Relaxed structures from a DFT study of the aqueous cleavage of the Hf-N bond of Hf(OH)3-NH2 (a cluster model of the oxidised surface of a nitride of Hf) by H2O2 (keeping its O-O bond); 3 further explicit waters

They can include metastable forms and fragments. Learned potentials proposed many of the starting structures.

The reactants' complex (13 H, 1 Hf, 1 N and 8 O atoms, singlet), relaxed in B3LYP-D4 in a continuum of water:
23
pbc="F F F"
O -1.884 1.832 -1.018
Hf -0.428 0.435 -0.973
O -0.251 0.257 -2.976
O -1.58 -1.237 -0.584
N 1.065 2.311 -1.077
O -0.378 -2.908 0.993
O 0.826 -3.08 0.209
O 0.183 -1.034 2.899
O -0.393 0.989 1.277
O 1.293 -0.562 -0.386
H -2.12 2.575 -0.45
H 0.375 -0.329 -3.423
H -2.535 -1.277 -0.732
H 2.004 2.054 -1.394
H 1.181 2.764 -0.166
H -0.156 0.26 1.925
H 1.084 -2.126 -0.005
H 0.029 -1.781 2.266
H 1.126 -1.076 3.12
H 0.727 3.034 -1.718
H -1.183 1.428 1.627
H -0.956 -2.332 0.387
H 1.971 -0.198 0.2

The products' complex (13 H, 1 Hf, 1 N and 8 O atoms, singlet), relaxed in B3LYP-D4 in a continuum of water:
23
pbc="F F F"
O -1.13 -0.831 -2.255
Hf 0.105 0.649 -0.897
O -1.741 0.74 0.118
O 1.235 1.833 0.346
N 1.114 0.754 2.851
O -0.648 -1.052 1.618
O 0.296 -1.035 0.506
O -0.475 -3.099 -0.974
O 1.65 -0.254 -1.879
O -0.37 2.114 -2.224
H -0.976 -1.762 -1.934
H -2.028 1.605 0.445
H 1.282 2.792 0.228
H 1.995 0.331 3.161
H 0.766 1.379 3.584
H -2.089 -0.692 -2.218
H 0.411 0.008 2.648
H -0.097 -2.416 -0.345
H 0.292 -3.557 -1.349
H 1.257 1.283 1.944
H 1.633 -1.067 -2.4
H -1.314 -0.38 1.281
H -1.169 2.656 -2.253

An intermediate (13 H, 1 Hf, 1 N and 8 O atoms, singlet), relaxed in B3LYP-D4 in a continuum of water:
23
pbc="F F F"
O -1.898 0.946 0.899
Hf -0.45 -0.48 0.403
O 0.132 0.635 -1.52
O -0.5 -1.4 2.203
N 1.803 -1.256 0.251
O -1.963 -1.41 -0.635
O -0.681 -2.152 -0.818
O 0.106 -1.39 -3.236
O -0.879 3.264 1.561
O 0.85 1.256 1.243
H -2.803 0.808 0.588
H 0.189 0.025 -2.31
H 0.02 -2.182 2.431
H 2.271 -0.953 -0.608
H 1.819 -2.279 0.239
H 0.921 1.199 -1.53
H 2.402 -0.965 1.028
H -0.237 -1.823 -2.4
H -0.634 -1.4 -3.861
H -1.454 2.469 1.346
H -1.073 3.486 2.484
H 1.695 1.493 0.83
H 0.365 2.111 1.414

An intermediate (13 H, 1 Hf, 1 N and 8 O atoms, singlet), relaxed in B3LYP-D4 in a continuum of water:
23
pbc="F F F"
O 1.042 -1.415 0.275
Hf 0.06 -0.09 1.53
O 1.456 0.366 2.883
O -1.016 -1.437 2.572
N 1.024 1.408 -0.07
O -1.643 -0.38 -0.186
O -2.764 0.514 -0.011
O 1.603 -1.033 -2.297
O -1.23 1.522 1.818
O -0.784 0.18 -2.576
H 0.938 -2.359 0.466
H 1.438 -1.238 -1.33
H -1.786 -1.939 2.274
H 1.938 1.088 -0.402
H 0.439 1.519 -0.903
H 1.164 2.346 0.315
H -1.323 -0.21 -3.281
H 1.699 -1.894 -2.73
H 2.326 -0.042 2.993
H -2.376 1.112 0.702
H -0.968 2.446 1.701
H 0.092 -0.292 -2.61
H -1.33 -0.173 -1.132

An intermediate (13 H, 1 Hf, 1 N and 8 O atoms, singlet), relaxed in B3LYP-D4 in a continuum of water:
23
pbc="F F F"
O -1.901 0.959 0.822
Hf -0.383 -0.356 0.27
O 0.239 0.634 -1.459
O -0.369 -1.406 2.014
N 1.857 -1.216 0.169
O -1.907 -1.385 -0.721
O -0.722 -2.222 -0.972
O 0.006 -1.269 -3.304
O -0.875 3.307 1.43
O 0.865 1.279 1.336
H -2.776 0.836 0.428
H 0.12 -0.436 -2.761
H 0.336 -1.894 2.456
H 1.874 -2.237 0.237
H 2.454 -0.868 0.923
H 1.091 1.087 -1.518
H 2.329 -0.977 -0.707
H -0.49 -2.021 -1.936
H -0.72 -1.085 -3.919
H -1.449 2.514 1.22
H -1.138 3.592 2.318
H 0.37 2.136 1.457
H 1.189 1.028 2.216
